Relaxed structures: Cu(001) on HfO2(−111) (baddeleyite structure)

The metal film is strained to fit the substrate, and the learned potential PET-MAD placed it. DFT then relaxed the substrate's upper half and the film's two nearest planes, with the rest of the film rigid.

The substrate's slab alone (24 Hf and 48 O atoms), relaxed in r2SCAN+rVV10:
72
Lattice="3.222 6.5133 0 -10.1822 6.5133 0 0 0 26.8896" pbc="T T F"
O -8.479 8.103 5.5
O -1.777 8.103 5.5
O -2.051 2.442 5.941
O -5.531 8.955 5.941
O -3.516 5.781 6.031
O -6.996 12.294 6.031
Hf -0.054 1.502 6.378
O 0.093 3.618 6.381
Hf -3.534 8.015 6.378
O -3.387 10.131 6.381
Hf -1.897 4.388 6.647
Hf -5.377 10.902 6.647
O -7.236 5.974 6.684
O -0.534 5.974 6.684
Hf -5.298 5.097 6.925
Hf 1.404 5.097 6.925
Hf -7.126 8.026 6.936
Hf -0.423 8.026 6.936
O -3.848 3.661 7.434
O -7.328 10.174 7.434
O -5.13 7.061 7.64
O 1.572 7.061 7.64
O -9.065 7.959 7.983
O -2.363 7.959 7.983
O -1.662 4.091 8.615
O -5.142 10.605 8.615
O -5.583 4.788 8.985
O 1.119 4.788 8.985
O -6.85 8.24 9.221
O -0.148 8.24 9.221
Hf -3.614 3.913 9.527
Hf -7.094 10.426 9.527
O -3.41 5.942 9.63
O -6.89 12.456 9.63
Hf -5.354 6.828 9.787
Hf 1.348 6.828 9.787
Hf -8.824 7.497 9.957
Hf -2.122 7.497 9.957
O -0.588 1.893 10.106
O -4.068 8.407 10.106
Hf -0.399 3.931 10.23
Hf -3.879 10.444 10.23
O -7.306 6.084 10.524
O -0.604 6.084 10.524
O -8.597 9.545 10.762
O -1.895 9.545 10.762
O -2.34 3.739 11.138
O -5.82 10.252 11.138
O -5.107 6.378 11.766
O 1.595 6.378 11.766
O -9.039 7.266 12.1
O -2.337 7.266 12.1
O -0.149 4.163 12.325
O -3.629 10.677 12.325
Hf 1.307 2.723 12.814
Hf -7.043 6.307 12.821
Hf -0.341 6.307 12.821
Hf -2.173 9.236 12.814
Hf -2.098 3.433 13.105
O -6.939 8.36 13.067
O -0.237 8.36 13.067
Hf -5.578 9.947 13.105
O -4.087 4.203 13.366
Hf -3.934 6.32 13.368
Hf 2.768 6.32 13.368
O -7.567 10.716 13.366
O -0.474 2.035 13.71
O -3.954 8.548 13.71
O -1.943 5.381 13.813
O -5.423 11.894 13.813
O -5.691 6.234 14.253
O 1.012 6.234 14.253

The strained film alone (56 Cu atoms), relaxed in r2SCAN+rVV10:
56
Lattice="3.222 6.5133 0 -10.1822 6.5133 0 0 0 26.8896" pbc="T T F"
Cu -2.149 2.88 16.444
Cu 0.226 3.811 16.444
Cu -5.288 4.276 16.444
Cu -2.913 5.206 16.444
Cu -8.428 5.672 16.444
Cu -0.538 6.137 16.444
Cu -6.052 6.602 16.444
Cu 1.837 7.067 16.444
Cu -3.677 7.532 16.444
Cu -9.192 7.998 16.444
Cu -1.302 8.463 16.444
Cu -6.817 8.928 16.444
Cu -4.441 9.859 16.444
Cu -7.581 11.254 16.444
Cu -0.578 2.183 18.209
Cu -3.718 3.578 18.209
Cu -1.342 4.509 18.209
Cu -6.857 4.974 18.209
Cu 1.033 5.439 18.209
Cu -4.482 5.904 18.209
Cu -2.107 6.835 18.209
Cu -7.621 7.3 18.209
Cu 0.269 7.765 18.209
Cu -5.246 8.231 18.209
Cu -2.871 9.161 18.209
Cu -8.385 9.626 18.209
Cu -6.01 10.557 18.209
Cu -6.774 12.883 18.209
Cu -2.148 2.881 20.044
Cu 0.228 3.812 20.044
Cu -5.287 4.277 20.044
Cu -2.912 5.207 20.044
Cu -8.426 5.673 20.044
Cu -0.537 6.138 20.044
Cu -6.051 6.603 20.044
Cu 1.839 7.068 20.044
Cu -3.676 7.533 20.044
Cu -9.19 7.999 20.044
Cu -1.301 8.464 20.044
Cu -6.815 8.929 20.044
Cu -4.44 9.86 20.044
Cu -7.579 11.255 20.044
Cu -0.578 2.183 21.824
Cu -3.717 3.579 21.824
Cu -1.342 4.509 21.824
Cu -6.857 4.975 21.824
Cu 1.033 5.44 21.824
Cu -4.481 5.905 21.824
Cu -2.106 6.835 21.824
Cu -7.621 7.301 21.824
Cu 0.269 7.766 21.824
Cu -5.246 8.231 21.824
Cu -2.87 9.162 21.824
Cu -8.385 9.627 21.824
Cu -6.01 10.557 21.824
Cu -6.774 12.883 21.824
